Relaxed structures from a DFT study of these cases:
- the Zn-C pair (Zn on Cu's site and interstitial C) in Cu (Fm-3m); 108-site supercell
- Zn on Cu's site in Cu (Fm-3m); 108-site supercell
- interstitial C in Cu (Fm-3m); 108-site supercell

They can include metastable forms, forms that only their symmetry keeps from distorting, and reference structures, such as a clean host or a free molecule. Many lattices were held, and may come from another functional. Learned potentials proposed many of the starting structures, and made any amorphous part.

A supercell with Zn in place of Cu (107 Cu and 1 Zn atoms), relaxed in r2SCAN:
108
Lattice="0 0 10.7158 10.7158 0 0 0 10.7158 0" pbc="T T T"
Cu 0.004 0 0
Cu 3.568 0 0
Zn 7.144 0 0
Cu 1.786 1.788 0
Cu 5.346 1.797 0
Cu 8.941 1.797 0
Cu 0.004 3.576 0
Cu 3.568 3.576 0
Cu 7.144 3.576 0
Cu 1.786 5.358 0
Cu 5.356 5.358 0
Cu 8.932 5.358 0
Cu 0.004 7.14 0
Cu 3.568 7.14 0
Cu 7.144 7.14 0
Cu 1.786 8.928 0
Cu 5.346 8.918 0
Cu 8.941 8.918 0
Cu 1.786 0 1.788
Cu 5.346 0 1.797
Cu 8.941 0 1.797
Cu 0.003 1.789 1.789
Cu 3.569 1.789 1.789
Cu 7.144 1.797 1.797
Cu 1.786 3.574 1.787
Cu 5.355 3.575 1.789
Cu 8.932 3.575 1.789
Cu 0.002 5.358 1.787
Cu 3.57 5.358 1.787
Cu 7.144 5.358 1.788
Cu 1.786 7.142 1.787
Cu 5.355 7.141 1.789
Cu 8.932 7.141 1.789
Cu 0.003 8.927 1.789
Cu 3.569 8.927 1.789
Cu 7.144 8.918 1.797
Cu 0.004 0 3.576
Cu 3.568 0 3.576
Cu 7.144 0 3.576
Cu 1.786 1.787 3.574
Cu 5.355 1.789 3.575
Cu 8.932 1.789 3.575
Cu 0.002 3.574 3.574
Cu 3.57 3.574 3.574
Cu 7.144 3.576 3.576
Cu 1.786 5.358 3.573
Cu 5.357 5.358 3.574
Cu 8.931 5.358 3.574
Cu 0.002 7.142 3.574
Cu 3.57 7.142 3.574
Cu 7.144 7.14 3.576
Cu 1.786 8.928 3.574
Cu 5.355 8.927 3.575
Cu 8.932 8.927 3.575
Cu 1.786 0 5.358
Cu 5.356 0 5.358
Cu 8.932 0 5.358
Cu 0.002 1.787 5.358
Cu 3.57 1.787 5.358
Cu 7.144 1.788 5.358
Cu 1.786 3.573 5.358
Cu 5.357 3.574 5.358
Cu 8.931 3.574 5.358
Cu 0.001 5.358 5.358
Cu 3.571 5.358 5.358
Cu 7.144 5.358 5.358
Cu 1.786 7.143 5.358
Cu 5.357 7.142 5.358
Cu 8.931 7.142 5.358
Cu 0.002 8.928 5.358
Cu 3.57 8.928 5.358
Cu 7.144 8.928 5.358
Cu 0.004 0 7.14
Cu 3.568 0 7.14
Cu 7.144 0 7.14
Cu 1.786 1.787 7.142
Cu 5.355 1.789 7.141
Cu 8.932 1.789 7.141
Cu 0.002 3.574 7.142
Cu 3.57 3.574 7.142
Cu 7.144 3.576 7.14
Cu 1.786 5.358 7.143
Cu 5.357 5.358 7.142
Cu 8.931 5.358 7.142
Cu 0.002 7.142 7.142
Cu 3.57 7.142 7.142
Cu 7.144 7.14 7.14
Cu 1.786 8.928 7.142
Cu 5.355 8.927 7.141
Cu 8.932 8.927 7.141
Cu 1.786 0 8.928
Cu 5.346 0 8.918
Cu 8.941 0 8.918
Cu 0.003 1.789 8.927
Cu 3.569 1.789 8.927
Cu 7.144 1.797 8.918
Cu 1.786 3.574 8.928
Cu 5.355 3.575 8.927
Cu 8.932 3.575 8.927
Cu 0.002 5.358 8.928
Cu 3.57 5.358 8.928
Cu 7.144 5.358 8.928
Cu 1.786 7.142 8.928
Cu 5.355 7.141 8.927
Cu 8.932 7.141 8.927
Cu 0.003 8.927 8.927
Cu 3.569 8.927 8.927
Cu 7.144 8.918 8.918

A supercell with Zn in place of Cu and interstitial C (1 C, 107 Cu and 1 Zn atoms), relaxed in r2SCAN:
109
Lattice="0 0 10.7158 10.7158 0 0 0 10.7158 0" pbc="T T T"
Cu 1.786 0 1.786
Cu 5.236 0 1.789
Cu 9.051 0 1.789
Cu 0.024 1.807 1.785
Cu 3.548 1.807 1.785
Cu 7.144 1.907 1.789
Cu 1.786 3.584 1.787
Cu 5.336 3.596 1.785
Cu 8.951 3.596 1.785
Cu 0.012 5.358 1.787
Cu 3.56 5.358 1.787
Cu 7.144 5.358 1.786
Cu 1.786 7.132 1.787
Cu 5.336 7.12 1.785
Cu 8.951 7.12 1.785
Cu 7.144 8.808 1.789
Cu 0.024 8.908 1.785
Cu 3.548 8.908 1.785
C 7.144 0 1.858
Cu 0.027 0 3.594
Cu 3.545 0 3.594
Cu 1.786 1.801 3.582
Cu 5.337 1.807 3.597
Cu 8.951 1.807 3.597
Cu 0.008 3.58 3.577
Cu 3.564 3.58 3.577
Cu 7.144 3.599 3.594
Cu 1.786 5.358 3.579
Cu 5.343 5.358 3.582
Cu 8.945 5.358 3.582
Cu 0.008 7.135 3.577
Cu 3.564 7.135 3.577
Cu 7.144 7.117 3.594
Cu 1.786 8.915 3.582
Cu 5.337 8.909 3.597
Cu 8.951 8.909 3.597
Cu 7.144 0 3.744
Cu 1.786 0 5.366
Cu 5.327 0 5.395
Cu 8.961 0 5.395
Cu 0.012 1.795 5.363
Cu 3.56 1.795 5.363
Cu 7.144 1.817 5.395
Cu 1.786 3.581 5.362
Cu 5.349 3.584 5.363
Cu 8.939 3.584 5.363
Cu 0.009 5.358 5.362
Cu 3.563 5.358 5.362
Cu 7.144 5.358 5.366
Cu 1.786 7.135 5.362
Cu 5.349 7.132 5.363
Cu 8.939 7.132 5.363
Cu 0.012 8.921 5.363
Cu 3.56 8.921 5.363
Cu 7.144 8.899 5.395
Cu 0.02 0 7.14
Cu 3.551 0 7.14
Cu 7.144 0 7.136
Cu 1.786 1.797 7.14
Cu 5.338 1.806 7.141
Cu 8.95 1.806 7.141
Cu 0.011 3.583 7.14
Cu 3.561 3.583 7.14
Cu 7.144 3.592 7.14
Cu 1.786 5.358 7.14
Cu 5.347 5.358 7.14
Cu 8.94 5.358 7.14
Cu 0.011 7.133 7.14
Cu 3.561 7.133 7.14
Cu 7.144 7.123 7.14
Cu 1.786 8.919 7.14
Cu 5.338 8.91 7.141
Cu 8.95 8.91 7.141
Cu 1.786 0 8.918
Cu 5.317 0 8.888
Cu 8.971 0 8.888
Cu 0.014 1.798 8.918
Cu 3.558 1.798 8.918
Cu 7.144 1.827 8.888
Cu 1.786 3.582 8.921
Cu 5.346 3.586 8.918
Cu 8.942 3.586 8.918
Cu 0.01 5.358 8.921
Cu 3.562 5.358 8.921
Cu 7.144 5.358 8.918
Cu 1.786 7.133 8.921
Cu 5.346 7.13 8.918
Cu 8.942 7.13 8.918
Cu 0.014 8.918 8.918
Cu 3.558 8.918 8.918
Cu 7.144 8.889 8.888
Zn 7.144 0 10.54
Cu 0.028 0 10.694
Cu 3.544 0 10.694
Cu 1.786 1.802 10.703
Cu 5.326 1.818 10.69
Cu 8.962 1.818 10.69
Cu 0.014 3.586 10.71
Cu 3.558 3.586 10.71
Cu 7.144 3.6 10.694
Cu 1.786 5.358 10.709
Cu 5.342 5.358 10.703
Cu 8.946 5.358 10.703
Cu 0.014 7.13 10.71
Cu 3.558 7.13 10.71
Cu 7.144 7.116 10.694
Cu 1.786 8.914 10.703
Cu 5.326 8.898 10.69
Cu 8.962 8.898 10.69

A supercell with Zn in place of Cu and interstitial C (1 C, 107 Cu and 1 Zn atoms), relaxed in r2SCAN:
109
Lattice="0 0 10.7158 10.7158 0 0 0 10.7158 0" pbc="T T T"
Cu 1.811 0.022 1.787
Cu 5.323 0.02 1.798
Cu 8.943 0.12 1.799
Cu 0.024 1.816 1.788
Cu 3.57 1.8 1.789
Cu 7.124 1.821 1.798
Cu 1.798 3.574 1.787
Cu 5.344 3.574 1.789
Cu 8.932 3.577 1.788
Cu 0.023 5.333 1.786
Cu 3.57 5.346 1.787
Cu 7.121 5.333 1.787
Cu 8.93 7.018 1.786
Cu 1.811 7.121 1.786
Cu 5.328 7.119 1.788
Cu 0.126 8.93 1.786
Cu 3.567 8.928 1.788
Cu 7.024 8.917 1.799
C 8.938 8.922 1.794
Cu 0.026 0.024 3.598
Cu 3.567 0.015 3.589
Cu 7.121 0.023 3.597
Cu 1.795 1.797 3.581
Cu 5.346 1.798 3.581
Cu 8.932 1.816 3.596
Cu 0.016 3.575 3.587
Cu 3.57 3.574 3.582
Cu 7.129 3.577 3.589
Cu 5.347 5.349 3.581
Cu 8.93 5.333 3.595
Cu 1.794 5.35 3.579
Cu 0.021 7.123 3.593
Cu 3.569 7.128 3.587
Cu 7.12 7.118 3.598
Cu 1.811 8.93 3.595
Cu 5.328 8.927 3.596
Cu 8.93 8.93 3.698
Cu 1.795 0.008 5.367
Cu 5.346 0.007 5.366
Cu 8.931 0.022 5.383
Cu 0.009 1.797 5.367
Cu 3.571 1.795 5.366
Cu 7.137 1.798 5.366
Cu 1.794 3.573 5.366
Cu 5.349 3.573 5.366
Cu 8.931 3.574 5.37
Cu 3.57 5.35 5.366
Cu 7.136 5.349 5.367
Cu 0.008 5.35 5.366
Cu 1.794 7.136 5.366
Cu 5.347 7.135 5.367
Cu 8.93 7.121 5.383
Cu 0.023 8.93 5.383
Cu 3.57 8.928 5.37
Cu 7.121 8.929 5.383
Cu 0.017 0.015 7.139
Cu 3.568 0.008 7.14
Cu 7.13 0.014 7.139
Cu 1.794 1.795 7.143
Cu 5.349 1.795 7.143
Cu 8.932 1.8 7.142
Cu 0.01 3.574 7.142
Cu 3.571 3.573 7.143
Cu 7.136 3.575 7.14
Cu 1.794 5.35 7.142
Cu 5.349 5.35 7.143
Cu 8.931 5.346 7.142
Cu 0.016 7.128 7.141
Cu 3.57 7.134 7.142
Cu 7.129 7.127 7.139
Cu 1.798 8.928 7.142
Cu 5.344 8.927 7.142
Cu 8.932 8.928 7.139
Cu 1.794 0.007 8.918
Cu 5.338 0.006 8.91
Cu 8.941 0.02 8.894
Cu 0.009 1.798 8.918
Cu 3.571 1.795 8.921
Cu 7.138 1.806 8.91
Cu 1.794 3.573 8.921
Cu 5.349 3.573 8.921
Cu 8.932 3.574 8.916
Cu 0.009 5.349 8.919
Cu 3.571 5.35 8.921
Cu 7.137 5.35 8.918
Cu 1.795 7.135 8.919
Cu 5.346 7.135 8.918
Cu 8.932 7.119 8.9
Cu 0.024 8.927 8.9
Cu 3.57 8.927 8.916
Cu 7.124 8.918 8.894
Cu 8.943 8.917 10.595
Cu 0.025 0.023 10.693
Cu 3.567 0.014 10.702
Zn 7.122 0.022 10.694
Cu 1.794 1.798 10.709
Cu 5.338 1.806 10.71
Cu 8.941 1.821 10.696
Cu 0.017 3.577 10.701
Cu 3.568 3.575 10.708
Cu 7.13 3.577 10.702
Cu 1.795 5.349 10.708
Cu 5.346 5.35 10.709
Cu 8.931 5.333 10.693
Cu 0.026 7.118 10.691
Cu 3.567 7.127 10.701
Cu 7.121 7.119 10.693
Cu 1.811 8.929 10.693
Cu 5.323 8.918 10.696

A supercell with Zn in place of Cu and interstitial C (1 C, 107 Cu and 1 Zn atoms), relaxed in r2SCAN:
109
Lattice="0 0 10.7158 10.7158 0 0 0 10.7158 0" pbc="T T T"
Zn 7.16 0 0.022
Cu 10.692 0 0.022
Cu 1.764 1.81 0.023
Cu 5.367 1.821 0.023
Cu 8.941 1.81 0.014
Cu 3.569 3.601 0.022
Cu 7.153 3.584 0.007
Cu 10.712 3.584 0.007
Cu 1.773 5.358 0.014
Cu 5.37 5.358 0.014
Cu 8.932 5.358 0.008
Cu 3.569 7.115 0.022
Cu 7.153 7.132 0.007
Cu 10.712 7.131 0.007
Cu 1.764 8.906 0.023
Cu 5.367 8.895 0.023
Cu 8.941 8.906 0.014
Cu 3.572 0 0.12
Cu 1.765 0 1.813
Cu 5.367 0 1.828
Cu 8.939 0 1.807
Cu 3.57 1.81 1.814
Cu 7.151 1.805 1.806
Cu 10.71 1.796 1.798
Cu 1.78 3.582 1.796
Cu 5.362 3.584 1.799
Cu 8.933 3.582 1.796
Cu 3.57 5.358 1.8
Cu 7.152 5.358 1.795
Cu 10.711 5.358 1.794
Cu 1.78 7.134 1.796
Cu 5.362 7.132 1.799
Cu 8.933 7.134 1.796
Cu 3.57 8.906 1.814
Cu 7.151 8.911 1.806
Cu 10.71 8.92 1.798
Cu 3.567 0 3.578
Cu 7.155 0 3.577
Cu 10.708 0 3.575
Cu 1.773 1.801 3.574
Cu 5.368 1.803 3.577
Cu 8.933 1.797 3.574
Cu 3.57 3.585 3.574
Cu 7.152 3.583 3.576
Cu 10.71 3.581 3.573
Cu 1.777 5.358 3.573
Cu 5.365 5.358 3.574
Cu 8.932 5.358 3.574
Cu 3.57 7.13 3.574
Cu 7.152 7.132 3.576
Cu 10.71 7.135 3.573
Cu 1.773 8.915 3.574
Cu 5.368 8.912 3.577
Cu 8.933 8.919 3.574
Cu 1.764 0 5.333
Cu 5.376 0 5.333
Cu 8.933 0 5.345
Cu 3.57 1.809 5.334
Cu 7.153 1.796 5.349
Cu 10.709 1.794 5.349
Cu 1.779 3.582 5.35
Cu 5.363 3.583 5.349
Cu 3.57 5.358 5.347
Cu 1.779 7.134 5.35
Cu 5.363 7.133 5.349
Cu 3.57 8.907 5.334
Cu 7.153 8.92 5.349
Cu 10.709 8.921 5.349
Cu 8.932 3.581 5.35
Cu 7.152 5.358 5.351
Cu 10.709 5.358 5.351
Cu 8.932 7.135 5.35
Cu 3.567 0 7.021
Cu 7.172 0 7.116
Cu 10.695 0 7.119
Cu 1.764 1.81 7.121
Cu 5.379 1.812 7.118
Cu 8.934 1.803 7.127
Cu 3.57 3.598 7.121
Cu 7.153 3.585 7.133
Cu 10.709 3.583 7.136
Cu 1.772 5.358 7.13
Cu 5.371 5.358 7.129
Cu 8.932 5.358 7.135
Cu 3.57 7.117 7.121
Cu 7.153 7.131 7.133
Cu 10.709 7.133 7.136
Cu 1.764 8.906 7.121
Cu 5.379 8.903 7.118
Cu 8.934 8.913 7.127
Cu 1.662 0 8.931
C 3.565 0 8.928
Cu 5.473 0 8.907
Cu 8.943 0 8.917
Cu 7.17 1.817 8.917
Cu 10.692 1.81 8.928
Cu 3.573 1.908 8.929
Cu 1.765 3.598 8.929
Cu 5.378 3.601 8.928
Cu 8.932 3.586 8.928
Cu 3.57 5.358 8.928
Cu 7.156 5.358 8.929
Cu 10.706 5.358 8.929
Cu 1.765 7.118 8.929
Cu 5.378 7.115 8.928
Cu 8.932 7.13 8.928
Cu 3.573 8.808 8.929
Cu 7.17 8.899 8.917
Cu 10.692 8.906 8.928
